Relaxed structures: Mg3AsSb

In Mg3AsSb, a fraction x of the Sb atoms was replaced by Bi. Every composition used one cell of 10 atoms with 2 of these sites, and the atoms and the lattice relaxed.

Mg3AsSb (Pmm2), relaxed in PBE:
{"group": "Pmm2", "cell": {"a": 4.416, "b": 4.641, "c": 6.58}, "sites": [["As", "1d", 0.5, 0.5, 0.3692], ["Mg", "1b", 0, 0.5, 0.1271], ["Mg", "1b", 0, 0.5, 0.6155], ["Mg", "1c", 0.5, 0, 0.1556], ["Sb", "1a", 0, 0, 0.8765]]}

Mg3AsBi (Pmm2), relaxed in PBE:
{"group": "Pmm2", "cell": {"a": 4.43, "b": 4.721, "c": 6.673}, "sites": [["As", "1b", 0, 0.5, 0.3692], ["Bi", "1c", 0.5, 0, 0.873], ["Mg", "1a", 0, 0, 0.1633], ["Mg", "1d", 0.5, 0.5, 0.1279], ["Mg", "1d", 0.5, 0.5, 0.6104]]}
